Relaxed surfaces of Sc6S7 (P-3)

Miller indices refer to the conventional cell with roughly a = 9.7 Å, c = 17.9 Å. A slab's termination, or an adsorbate's site, needn't be the most stable one. Unless it was free, the lattice is the bulk crystal's, which may come from another functional.

A (3-1-24) slab (168 S and 144 Sc atoms), relaxed in r2SCAN+rVV10:
312
Lattice="24.6223 0 0 -11.5845 23.0511 0 0 0 22.9336" pbc="T T F"
S 14.312 3.063 6.92
S 10.969 9.595 6.868
S 9.408 13.005 7.057
S 7.773 16.332 7.074
S 6.27 19.801 7.245
S 4.733 22.869 7.245
S 0.015 0.006 7.348
S -1.64 3.301 7.346
S -6.54 13.217 7.343
S -8.205 16.508 7.349
S 3.251 1.643 7.398
S 19.766 1.588 7.428
S 1.607 4.923 7.411
S 18.215 5.022 7.403
S -3.253 6.595 7.359
S -0.04 8.216 7.408
S 16.592 8.338 7.417
S -4.886 9.912 7.362
S -1.679 11.524 7.382
S 14.938 11.627 7.394
S -3.324 14.833 7.377
S 13.278 14.928 7.379
S -4.994 18.122 7.375
S 11.59 18.213 7.389
S -9.891 19.797 7.353
S -6.658 21.41 7.399
S 9.761 21.501 7.431
S 6.455 3.238 7.483
S 12.819 6.433 7.539
S 4.799 6.534 7.508
S 3.154 9.834 7.496
S 1.517 13.145 7.487
S -0.126 16.437 7.503
S -1.781 19.723 7.458
S -3.462 23.009 7.508
Sc 20.496 4.077 7.648
S 9.643 4.842 7.552
Sc 18.88 7.405 7.631
Sc 17.238 10.723 7.626
S 6.33 11.436 7.637
Sc 15.572 14.017 7.614
S 4.716 14.738 7.645
Sc 13.899 17.319 7.62
S 3.108 18.044 7.611
Sc 12.198 20.601 7.643
S 1.447 21.37 7.559
Sc 7.132 22.148 7.644
Sc 22.188 0.842 7.685
S 11.292 1.551 7.656
Sc 0.8 2.462 7.74
Sc 12.265 4.027 7.672
Sc -0.825 5.75 7.741
Sc 10.54 7.425 7.658
S 7.946 8.112 7.689
Sc -2.453 9.072 7.737
Sc 9.024 10.744 7.688
Sc -4.096 12.382 7.732
Sc -5.751 15.678 7.727
Sc -7.429 18.962 7.731
Sc -9.108 22.247 7.734
Sc 5.688 0.807 7.824
Sc 14.067 0.858 7.754
Sc 4.043 4.085 7.833
Sc 2.382 7.385 7.839
Sc 0.744 10.687 7.831
Sc -0.903 13.98 7.816
Sc 7.419 14.064 7.758
Sc -2.554 17.289 7.805
Sc 5.796 17.367 7.798
Sc -4.214 20.552 7.812
Sc 3.982 20.569 7.784
Sc 8.842 2.395 7.88
Sc 7.184 5.654 7.89
Sc 5.528 8.971 7.904
Sc 3.897 12.275 7.879
Sc 2.269 15.575 7.883
Sc 0.624 18.876 7.852
Sc -1.05 22.148 7.861
Sc 12.846 14.708 9.849
Sc 17.865 4.833 9.894
Sc 16.313 8.197 9.917
Sc 14.548 11.446 9.87
Sc 11.187 17.999 9.87
Sc 0.006 0.015 10.006
Sc 19.564 1.644 10.023
Sc -1.647 3.282 10.002
Sc -3.299 6.575 10.014
Sc 13.038 6.554 10.034
Sc -4.948 9.9 10.028
Sc -1.772 11.483 10.042
S 12.25 12.322 10.04
Sc -6.574 13.19 10.007
Sc -3.437 14.779 10.038
Sc -8.234 16.487 10.01
Sc -5.083 18.077 10.039
Sc -9.917 19.778 10.01
Sc 9.677 21.307 10.027
Sc 3.188 1.597 10.064
S 17.22 2.463 10.055
Sc 6.45 3.245 10.149
S 20.456 4.102 10.124
Sc 1.529 4.884 10.081
S 15.505 5.791 10.055
S 18.817 7.376 10.125
Sc -0.108 8.192 10.074
S 13.9 8.991 10.057
S 17.15 10.707 10.117
Sc 1.485 13.1 10.147
S 15.496 13.985 10.098
S 10.57 15.622 10.085
S 13.832 17.263 10.11
S 8.925 18.944 10.074
Sc -1.815 19.719 10.122
S 12.193 20.544 10.118
Sc -6.746 21.361 10.062
S 7.271 22.218 10.071
S 13.829 0.771 10.185
S 22.114 0.797 10.162
S 0.764 2.444 10.245
S 12.177 4.097 10.164
S -0.894 5.732 10.24
Sc 4.791 6.519 10.169
S 10.55 7.328 10.163
S -2.542 9.024 10.234
Sc 3.114 9.822 10.16
S 8.838 10.632 10.176
S -4.179 12.331 10.223
S -5.843 15.63 10.217
Sc -0.144 16.444 10.176
S 5.559 17.202 10.229
S -7.511 18.921 10.225
S 3.885 20.534 10.208
S -9.171 22.211 10.23
Sc -3.459 23.005 10.179
S 5.659 0.777 10.307
S 3.995 4.062 10.316
Sc 9.746 4.9 10.329
S 2.344 7.352 10.321
S 0.68 10.659 10.312
Sc 6.517 11.464 10.294
S 7.182 13.913 10.292
S -0.957 13.97 10.297
Sc 4.818 14.836 10.298
S -2.607 17.253 10.297
S 0.68 18.91 10.319
S -4.268 20.544 10.301
Sc 1.558 21.425 10.291
S -0.982 22.191 10.327
Sc 11.519 1.644 10.361
S 8.937 2.414 10.377
S 7.263 5.733 10.391
Sc 8.2 8.269 10.387
S 5.608 8.996 10.398
S 3.957 12.293 10.361
S 2.311 15.603 10.376
Sc 3.267 18.139 10.387
Sc 17.016 2.366 12.547
S 14.675 11.509 12.535
Sc 12.083 12.237 12.546
S 13.02 14.773 12.543
S 19.603 1.595 12.614
S 22.89 3.252 12.637
S 17.972 4.903 12.557
Sc 15.465 5.669 12.635
S 21.24 6.536 12.637
S 13.101 6.593 12.641
S 16.327 8.213 12.573
Sc 13.766 9.041 12.64
S 19.603 9.847 12.622
S 17.939 13.153 12.613
Sc 10.537 15.606 12.605
S 16.288 16.443 12.618
S 11.346 18.091 12.557
Sc 8.764 18.861 12.572
S 14.624 19.728 12.627
S 9.68 21.366 12.607
Sc 7.141 22.131 12.643
S 12.966 23.012 12.633
S 3.172 1.584 12.709
S 14.724 3.303 12.704
S 1.504 4.875 12.716
S -0.16 8.174 12.71
S -1.798 11.481 12.7
S -3.445 14.773 12.694
S -5.103 18.061 12.689
S 6.454 19.734 12.748
S -6.752 21.346 12.703
S 4.814 23.022 12.725
Sc 22.098 0.787 12.811
S 6.451 3.242 12.823
Sc 20.427 4.061 12.757
S 9.713 4.883 12.848
S 4.788 6.521 12.835
Sc 18.799 7.405 12.786
S 3.133 9.798 12.817
S 11.445 9.873 12.758
Sc 17.169 10.683 12.774
S 1.467 13.129 12.809
S 9.733 13.177 12.771
Sc 15.492 13.987 12.765
S -0.173 16.403 12.809
S 8.106 16.408 12.769
Sc 13.833 17.261 12.785
S -1.831 19.708 12.772
Sc 12.158 20.551 12.755
S -3.494 23.012 12.816
Sc 5.578 0.727 12.923
S 11.358 1.562 12.859
Sc 0.744 2.428 12.894
Sc 3.895 4.018 12.924
Sc -0.902 5.727 12.896
Sc 2.235 7.316 12.927
S 8.033 8.184 12.894
Sc -2.568 9.022 12.891
Sc 0.609 10.606 12.906
S 6.383 11.514 12.877
Sc -4.231 12.314 12.86
Sc -1.04 13.93 12.92
Sc 7.245 13.951 12.899
S 4.778 14.714 12.879
Sc -5.868 15.621 12.853
Sc -2.692 17.224 12.932
S 3.063 18.043 12.879
Sc -7.527 18.908 12.87
Sc 0.719 18.861 12.91
Sc -4.345 20.491 12.928
S 1.428 21.339 12.862
Sc -9.178 22.196 12.872
Sc -0.978 22.25 12.907
Sc 3.971 12.309 13.017
Sc 2.418 15.672 13.039
Sc 9.096 2.506 13.064
Sc 7.437 5.797 13.084
Sc 5.735 9.059 13.063
Sc 14.756 11.535 15.03
Sc 13.099 14.851 15.043
Sc 19.66 1.629 15.082
Sc 14.487 3.138 15.136
Sc 22.837 3.216 15.129
Sc 18.014 4.93 15.05
Sc 21.186 6.525 15.118
Sc 16.386 8.23 15.055
Sc 19.539 9.818 15.102
Sc 17.901 13.121 15.094
Sc 16.24 16.42 15.101
Sc 11.441 18.11 15.054
Sc 14.596 19.698 15.11
Sc 9.749 21.408 15.073
Sc 4.717 22.988 15.149
Sc 12.912 23.004 15.122
Sc 3.09 1.543 15.203
Sc 1.412 4.828 15.207
Sc 12.864 6.442 15.175
Sc -0.243 8.123 15.202
Sc 11.26 9.761 15.246
Sc -1.886 11.434 15.196
S 12.338 12.393 15.245
Sc -3.515 14.755 15.193
Sc -5.139 18.043 15.194
Sc 6.216 19.647 15.179
Sc -1.905 19.664 15.249
Sc -6.815 21.31 15.199
S 17.175 2.461 15.323
Sc 6.384 3.186 15.314
S 15.568 5.768 15.289
Sc 4.711 6.489 15.32
S 13.953 9.069 15.296
Sc 3.045 9.782 15.308
Sc 1.403 13.1 15.303
Sc 9.744 13.081 15.276
Sc -0.212 16.428 15.286
Sc 8.018 16.478 15.262
S 8.991 18.955 15.278
Sc 1.567 21.408 15.29
Sc -3.499 22.955 15.291
S 20.409 4.068 15.431
S 18.767 7.36 15.447
S 17.129 10.672 15.438
S 15.485 13.972 15.425
S 7.465 14.072 15.395
S 10.64 15.663 15.382
S 12.161 20.548 15.425
S 7.252 22.186 15.374
S 22.064 0.782 15.476
S 8.693 2.292 15.545
S 5.346 8.878 15.54
S 3.692 12.167 15.516
S -4.299 12.289 15.525
S 2.068 15.484 15.531
S -5.946 15.583 15.523
S 13.828 17.267 15.451
S -7.59 18.863 15.536
S 0.517 18.918 15.505
S -9.266 22.146 15.535
S -1.062 22.055 15.502
S 5.552 0.708 15.58
S 0.655 2.383 15.559
S 3.866 3.998 15.585
S 7.005 5.577 15.555
S -1.016 5.672 15.556
S 2.2 7.288 15.591
S -2.66 8.981 15.551
S 0.547 10.594 15.572
S -1.086 13.91 15.575
S -2.699 17.204 15.588
S -4.354 20.499 15.585
S 14.013 0.704 15.689
S 3.966 20.687 15.688
S 12.511 4.174 15.859
S 10.875 7.501 15.877
S 5.972 17.443 16.014
S 9.314 10.911 16.066

A (0001) slab (84 S and 72 Sc atoms), relaxed in r2SCAN+rVV10:
156
Lattice="9.7509 0 0 0 16.889 0 0 0 32.817" pbc="T T F"
Sc 0.01 0 7.881
S 2.094 0.402 8.944
S 8.369 1.603 8.939
S 9.063 14.887 8.944
S 4.892 2.788 8.997
S 1.384 3.978 8.985
S 7.657 5.192 8.98
S 4.176 6.425 8.959
S 0.691 7.631 8.963
S 6.962 8.842 8.959
S 3.478 10.058 8.962
S 9.736 11.284 8.981
S 6.29 12.483 8.98
S 2.768 13.707 8.986
S 5.595 16.106 8.997
Sc 3.488 4.407 10.201
Sc 9.748 5.614 10.216
Sc 6.273 6.821 10.199
Sc 2.782 8.039 10.2
Sc 9.054 9.254 10.201
Sc 5.575 10.463 10.197
Sc 2.086 11.673 10.206
Sc 4.878 14.086 10.219
Sc 4.204 0.8 10.321
Sc 6.954 3.209 10.313
Sc 8.351 12.864 10.315
Sc 0.719 2.058 10.425
Sc 1.44 15.247 10.423
Sc 7.602 16.479 10.414
S 6.28 1.229 11.937
S 2.81 2.417 11.934
S 9.038 3.637 11.92
S 5.56 4.844 11.922
S 2.091 6.03 11.905
S 8.355 7.238 11.907
S 4.876 8.445 11.903
S 1.392 9.649 11.907
S 7.654 10.835 11.911
S 4.179 12.063 11.913
S 0.687 13.245 11.923
S 6.963 14.452 11.928
S 3.511 15.687 11.927
S 9.748 16.886 11.934
Sc 2.071 0.387 13.444
Sc 4.883 2.802 13.444
Sc 1.369 4.002 13.429
Sc 2.754 13.694 13.422
Sc 5.598 16.091 13.403
Sc 8.385 1.615 13.451
Sc 7.684 5.217 13.457
Sc 4.157 6.453 13.465
Sc 0.69 7.636 13.469
Sc 6.967 8.841 13.467
Sc 3.478 10.041 13.463
Sc 9.745 11.263 13.463
Sc 6.287 12.464 13.453
Sc 9.065 14.886 13.456
S 4.179 0.792 14.921
S 0.705 2.008 14.935
S 6.96 3.204 14.916
S 3.483 4.412 14.919
S 0.008 5.621 14.917
S 6.262 6.826 14.912
S 2.785 8.041 14.908
S 9.05 9.255 14.915
S 5.566 10.46 14.905
S 2.098 11.673 14.919
S 8.358 12.881 14.916
S 4.869 14.083 14.924
S 1.404 15.284 14.928
S 7.656 16.489 14.93
Sc 6.266 1.211 16.443
Sc 2.785 2.398 16.44
Sc 9.032 3.629 16.398
Sc 5.594 4.816 16.419
Sc 2.09 6.046 16.377
Sc 8.36 7.234 16.374
Sc 4.863 8.457 16.392
Sc 1.402 9.63 16.362
Sc 7.646 10.871 16.374
Sc 4.192 12.049 16.423
Sc 0.683 13.285 16.394
Sc 6.98 14.462 16.443
Sc 0.012 16.877 16.425
Sc 3.474 15.703 16.455
S 2.091 0.404 17.909
S 8.365 1.619 17.905
S 4.867 2.823 17.9
S 1.393 4.033 17.898
S 7.666 5.24 17.901
S 4.17 6.436 17.882
S 0.696 7.652 17.896
S 6.97 8.845 17.887
S 3.472 10.049 17.889
S 0.007 11.251 17.893
S 6.268 12.452 17.901
S 2.777 13.66 17.898
S 9.06 14.874 17.912
S 5.576 16.079 17.902
Sc 4.186 0.808 19.348
Sc 0.719 1.992 19.352
Sc 6.942 3.228 19.36
Sc 3.507 4.442 19.388
Sc 9.744 5.643 19.373
Sc 6.242 6.83 19.366
Sc 2.804 8.057 19.373
Sc 9.029 9.242 19.414
Sc 5.561 10.447 19.361
Sc 2.121 11.639 19.395
Sc 8.34 12.869 19.364
Sc 4.881 14.071 19.354
Sc 1.397 15.293 19.354
Sc 7.659 16.492 19.35
S -0.001 0 20.914
S 6.271 1.206 20.91
S 2.785 2.415 20.912
S 9.067 3.6 20.895
S 5.588 4.808 20.897
S 2.066 6.028 20.883
S 8.346 7.216 20.88
S 4.879 8.448 20.883
S 1.365 9.646 20.89
S 7.664 10.882 20.889
S 4.189 12.088 20.894
S 0.697 13.27 20.904
S 6.972 14.499 20.906
S 3.484 15.684 20.91
Sc 4.156 6.386 22.392
Sc 7.024 8.854 22.403
Sc 3.436 10.086 22.394
Sc 7.672 5.235 22.504
Sc 0.672 7.644 22.496
Sc 6.275 12.469 22.502
Sc 2.093 0.406 22.617
Sc 8.354 1.624 22.618
Sc 4.878 2.83 22.601
Sc 1.388 4.038 22.616
Sc 9.748 11.247 22.598
Sc 2.79 13.661 22.611
Sc 9.052 14.87 22.62
Sc 5.573 16.079 22.616
S 6.969 3.252 23.837
S 3.492 4.467 23.832
S 9.735 5.656 23.82
S 9.032 9.227 23.82
S 2.107 11.627 23.831
S 8.336 12.851 23.837
S 4.89 14.049 23.836
S 4.185 0.813 23.854
S 0.7 2.019 23.858
S 6.257 6.842 23.878
S 2.782 8.042 23.873
S 5.563 10.447 23.873
S 1.397 15.275 23.855
S 7.664 16.491 23.858
Sc 4.865 8.444 24.936

A (3-1-22) slab (168 S and 144 Sc atoms), relaxed in r2SCAN+rVV10:
312
Lattice="20.3985 0 0 9.3222 24.0552 0 0 0 29.0055" pbc="T T F"
S 18.54 4.635 7.014
S 19.847 8.13 6.967
S 21.226 11.596 7.01
S 22.472 15.117 6.972
S 25.056 21.814 6.968
S 17.226 1.185 7.073
S 24.28 18.267 7.808
Sc 16.847 3.329 8.016
Sc 18.177 6.785 7.983
Sc 19.526 10.245 7.994
Sc 20.82 13.69 8.023
Sc 24.795 23.971 8.036
Sc 22.036 17.105 8.121
Sc 23.401 20.633 8.122
S 14.266 2.366 8.538
S 15.597 5.786 8.533
S 20.948 19.556 8.463
S 16.938 9.241 8.567
S 18.277 12.698 8.554
S 19.592 16.154 8.592
S 22.239 22.99 8.602
Sc 12.055 1.26 9.317
Sc 13.389 4.685 9.279
Sc 14.741 8.112 9.287
Sc 16.075 11.553 9.271
Sc 17.387 15.007 9.29
Sc 18.723 18.472 9.304
Sc 20.037 21.857 9.31
S 9.729 0.185 9.435
S 11.06 3.612 9.413
S 12.405 7.046 9.404
S 13.744 10.478 9.429
S 15.064 13.919 9.407
S 16.398 17.373 9.435
S 17.704 20.817 9.403
Sc 8.878 2.498 10.237
Sc 10.229 5.909 10.229
Sc 11.562 9.335 10.226
Sc 12.895 12.785 10.226
Sc 14.218 16.226 10.23
Sc 24.588 18.145 10.208
Sc 15.55 19.682 10.225
Sc 16.87 23.116 10.227
S 6.51 1.435 10.314
S 7.837 4.865 10.313
S 9.179 8.285 10.305
S 10.53 11.716 10.301
S 11.859 15.164 10.301
S 13.193 18.616 10.317
S 14.51 22.064 10.316
S 18.657 6.573 10.432
S 20.022 10.051 10.443
S 17.333 3.147 10.518
S 21.309 13.516 10.466
S 25.268 23.783 10.475
S 22.571 16.922 10.587
S 23.927 20.411 10.585
Sc 15.13 1.981 11.041
Sc 16.517 5.503 11.018
Sc 4.319 0.317 11.142
Sc 5.658 3.728 11.136
Sc 7.003 7.155 11.133
Sc 17.966 8.851 11.058
Sc 8.355 10.582 11.131
Sc 19.255 12.306 11.06
Sc 9.697 14.022 11.13
Sc 20.42 15.734 11.145
Sc 11.023 17.468 11.132
Sc 21.6 19.31 11.148
Sc 12.344 20.937 11.131
Sc 23.122 22.727 11.163
S 3.276 2.704 11.286
S 4.611 6.115 11.299
S 5.962 9.529 11.302
S 7.323 12.935 11.257
S 8.663 16.401 11.254
S 10.004 19.875 11.261
S 11.275 23.306 11.281
S 14.123 4.407 11.634
S 16.799 11.28 11.611
S 18.081 14.687 11.639
S 12.778 1.013 11.699
S 15.469 7.836 11.65
S 19.391 18.138 11.695
S 20.754 21.654 11.685
Sc 11.736 3.381 11.983
Sc 13.063 6.77 11.972
Sc 14.426 10.206 12
Sc 5.021 11.875 12.048
Sc 15.715 13.669 11.979
Sc 6.451 15.2 12.046
Sc 17.074 17.098 12.002
Sc 7.845 18.781 12.049
Sc 18.426 20.541 11.968
Sc 19.741 23.977 11.997
Sc 1.085 1.562 12.079
Sc 2.325 5.028 12.079
Sc 3.654 8.458 12.064
Sc 9.031 22.207 12.054
S 25.975 17.602 12.208
S 24.591 14.201 12.291
S 27.25 21.045 12.281
S 19.181 0.53 12.369
S 20.456 3.869 12.385
S 21.864 7.334 12.351
S 23.222 10.769 12.353
S 9.498 2.252 12.635
S 10.831 5.686 12.629
S 12.175 9.105 12.62
S 13.501 12.533 12.627
S 14.832 15.995 12.632
S 16.154 19.444 12.626
S 17.483 22.88 12.632
Sc 7.124 1.211 12.897
Sc 8.48 4.631 12.888
Sc 9.811 8.047 12.882
Sc 11.137 11.484 12.885
Sc 12.483 14.919 12.886
Sc 13.793 18.355 12.903
Sc 15.118 21.82 12.9
Sc 18.111 2.85 12.956
S 15.78 1.845 13.523
S 17.074 5.17 13.503
S 18.362 8.699 13.53
S 4.933 0.082 13.562
S 6.252 3.528 13.561
S 7.58 6.946 13.56
S 8.927 10.355 13.556
S 19.677 12.141 13.603
S 10.263 13.794 13.557
S 20.986 15.565 13.573
S 11.59 17.239 13.559
S 22.332 19.037 13.558
S 12.923 20.687 13.553
S 23.672 22.453 13.598
Sc 3.955 2.421 13.841
Sc 7.96 12.702 13.829
Sc 9.311 16.143 13.817
Sc 10.636 19.602 13.829
Sc 11.968 23.05 13.836
Sc 5.27 5.866 13.862
Sc 6.609 9.301 13.875
Sc 17.49 10.943 14.1
Sc 18.83 14.489 14.115
Sc 21.56 21.3 14.142
Sc 13.613 0.661 14.212
Sc 14.856 4.118 14.179
Sc 16.302 7.514 14.164
Sc 20.287 17.839 14.212
S 1.652 1.349 14.491
S 12.448 3.07 14.535
S 2.957 4.803 14.474
S 13.804 6.522 14.52
S 4.264 8.215 14.486
S 15.111 9.934 14.531
S 5.62 11.667 14.471
S 16.416 13.388 14.515
S 6.97 15.077 14.46
S 8.307 18.514 14.472
S 19.083 20.279 14.534
S 9.639 21.944 14.454
S 20.42 23.715 14.546
S 17.751 16.849 14.551
Sc 22.164 7.223 14.842
Sc 23.611 10.619 14.826
Sc 24.853 14.076 14.793
Sc 27.502 20.954 14.793
Sc 19.637 0.248 14.891
Sc 20.976 3.794 14.906
Sc 26.229 17.493 14.864
Sc 11.459 5.436 15.131
Sc 12.798 8.871 15.143
Sc 10.108 2.035 15.177
Sc 14.113 12.316 15.164
Sc 15.422 15.742 15.17
Sc 16.754 19.191 15.177
Sc 18.079 22.649 15.188
S 7.805 0.943 15.448
S 18.79 2.596 15.403
S 9.141 4.382 15.449
S 10.488 7.791 15.446
S 11.816 11.209 15.444
S 13.135 14.655 15.443
S 24.117 16.339 15.407
S 25.457 19.756 15.447
S 15.8 21.553 15.447
S 26.802 23.227 15.432
S 20.105 6.038 15.476
S 21.392 9.567 15.503
S 22.687 12.893 15.482
S 14.468 18.106 15.453
Sc 20.355 11.887 16.05
Sc 6.931 3.253 16.12
Sc 8.257 6.69 16.123
Sc 9.588 10.106 16.118
Sc 10.944 13.526 16.108
Sc 12.272 16.972 16.106
Sc 13.597 20.438 16.102
Sc 14.907 23.874 16.119
S 4.567 2.204 16.378
S 5.893 5.632 16.385
S 7.237 9.051 16.377
S 8.57 12.485 16.371
S 9.908 15.913 16.373
S 11.236 19.348 16.379
S 12.558 22.797 16.373
S 18.01 10.868 16.621
S 19.286 14.207 16.636
S 13.875 0.536 16.715
S 15.244 3.968 16.652
S 16.603 7.403 16.654
S 20.539 17.747 16.724
S 21.813 21.191 16.797
Sc 14.414 6.28 16.941
Sc 15.743 9.709 16.926
Sc 16.983 13.175 16.927
Sc 2.353 1.068 17.027
Sc 13.047 2.862 16.958
Sc 3.642 4.531 17.006
Sc 5.005 7.967 17.034
Sc 6.332 11.356 17.022
Sc 7.649 14.816 17.009
Sc 18.36 16.586 16.952
Sc 8.965 18.251 17.037
Sc 19.546 20.011 16.957
Sc 10.316 21.695 17.003
Sc 20.939 23.592 16.96
S 25.689 13.724 17.307
S 27.035 17.138 17.32
S 28.397 20.655 17.311
S 20.386 0.05 17.367
S 21.667 3.457 17.395
S 22.998 6.901 17.355
S 24.344 10.33 17.372
S 10.745 1.802 17.748
S 12.106 5.208 17.704
S 13.457 8.622 17.707
S 14.792 12.033 17.719
S 16.115 15.486 17.725
S 17.386 18.917 17.745
Sc 24.667 16.065 17.843
S 18.727 22.391 17.752
Sc 8.371 0.715 17.876
Sc 19.212 2.431 17.946
Sc 9.713 4.155 17.874
Sc 20.5 5.886 17.948
Sc 11.065 7.582 17.872
Sc 12.41 11.009 17.87
Sc 13.749 14.42 17.864
Sc 15.046 17.856 17.874
Sc 26.188 19.482 17.857
Sc 16.367 21.324 17.873
Sc 27.369 23.058 17.861
Sc 21.949 9.234 17.987
Sc 23.336 12.756 17.964
S 23.861 18.382 18.421
S 25.217 21.87 18.419
S 17.157 1.221 18.539
S 21.133 11.59 18.487
S 22.521 15.009 18.531
S 18.444 4.686 18.563
S 19.809 8.164 18.574
S 7.538 3.021 18.705
S 8.889 6.452 18.701
S 10.231 9.872 18.692
S 11.558 13.302 18.692
S 12.88 16.728 18.689
S 14.197 20.176 18.688
S 15.531 23.628 18.705
Sc 5.173 1.952 18.779
Sc 6.506 5.402 18.779
Sc 7.839 8.828 18.777
Sc 9.19 12.239 18.769
Sc 10.52 15.676 18.778
Sc 11.84 19.11 18.781
Sc 23.2 20.647 18.797
Sc 13.172 22.566 18.775
S 3.003 0.818 19.599
S 4.324 4.259 19.576
S 5.663 7.691 19.602
S 7.008 11.125 19.592
S 8.339 14.552 19.57
S 9.686 17.976 19.603
S 10.992 21.419 19.571
Sc 1.993 3.185 19.735
Sc 3.327 6.625 19.718
Sc 4.679 10.052 19.727
Sc 6.013 13.477 19.688
Sc 7.353 16.936 19.695
Sc 8.667 20.321 19.701
Sc 10.004 23.785 19.715
S 21.529 5.496 20.438
S 25.55 15.802 20.403
S 28.196 22.639 20.414
S 20.189 2.039 20.451
S 22.869 8.951 20.472
S 24.201 12.371 20.467
S 26.841 19.236 20.542
Sc 24.388 18.159 20.884
Sc 25.752 21.687 20.884
Sc 17.646 1.047 20.983
Sc 18.941 4.492 21.011
Sc 20.289 7.952 21.023
Sc 21.619 11.408 20.99
Sc 22.993 14.822 20.969
S 23.508 20.525 21.197
S 21.241 13.552 21.933
S 17.24 3.142 21.995
S 18.62 6.608 22.039
S 19.927 10.102 21.991
S 22.732 16.978 22.038
S 25.316 23.675 22.033

A (0001) slab (42 S and 36 Sc atoms), relaxed in r2SCAN+rVV10 with the first 42 atoms held:
78
Lattice="9.7509 0 0 -4.8754 8.4445 0 0 0 31.2963" pbc="T T F"
S 0 0 11.937
S 6.27 1.224 11.923
S 2.801 2.402 11.923
S -0.718 3.625 11.92
S 5.556 4.818 11.923
S 2.095 6.011 11.92
S -1.377 7.253 11.92
Sc 1.384 4.023 13.447
Sc -2.083 5.234 13.447
Sc 0.699 7.632 13.447
Sc 2.078 0.393 13.473
Sc 8.372 1.603 13.473
Sc 4.875 2.815 13.457
Sc 4.177 6.448 13.473
S 4.183 0.805 14.921
S 0.702 2.015 14.922
S 6.962 3.22 14.921
S 3.481 4.419 14.921
S 0 5.63 14.926
S -3.482 6.829 14.922
S 2.779 8.045 14.922
Sc 0 0 16.409
Sc 6.275 1.202 16.416
Sc 2.779 2.409 16.416
Sc -0.697 3.611 16.401
Sc 5.572 4.833 16.416
Sc 2.096 6.035 16.401
Sc -1.399 7.242 16.401
S 2.096 0.399 17.895
S 8.357 1.616 17.895
S 4.875 2.815 17.891
S 1.395 4.025 17.896
S -2.087 5.224 17.896
S 4.173 6.43 17.895
S 0.692 7.64 17.896
Sc 0.699 1.996 19.344
Sc -3.496 6.841 19.344
Sc 2.797 8.052 19.344
Sc 4.177 0.813 19.37
Sc 6.959 3.211 19.37
Sc 3.491 4.421 19.37
Sc 0 5.63 19.36
Sc 0 0 7.899
S 2.091 0.4 8.937
S 8.359 1.611 8.937
S 4.176 6.434 8.937
S 4.875 2.815 9
S 1.397 3.998 8.994
S -2.111 5.235 8.994
S 0.714 7.655 8.994
Sc 0 5.63 10.222
Sc 4.2 0.812 10.302
Sc 6.948 3.231 10.302
Sc 3.479 4.401 10.302
Sc 0.719 2.07 10.414
Sc -3.443 6.787 10.414
Sc 2.723 8.033 10.414
S 0 0 20.908
S 6.271 1.199 20.912
S 2.778 2.414 20.912
S -0.693 3.615 20.907
S 5.577 4.831 20.912
S 2.091 6.037 20.907
S -1.399 7.237 20.907
Sc 2.091 0.404 22.613
Sc 8.356 1.609 22.613
Sc 4.875 2.815 22.604
Sc 1.394 4.019 22.616
Sc -2.092 5.228 22.616
Sc 4.179 6.432 22.613
Sc 0.698 7.643 22.616
S 4.179 0.806 23.853
S 0.695 2.009 23.855
S 6.963 3.216 23.853
S 3.484 4.422 23.853
S 0 5.63 23.852
S -3.483 6.838 23.855
S 2.788 8.042 23.855
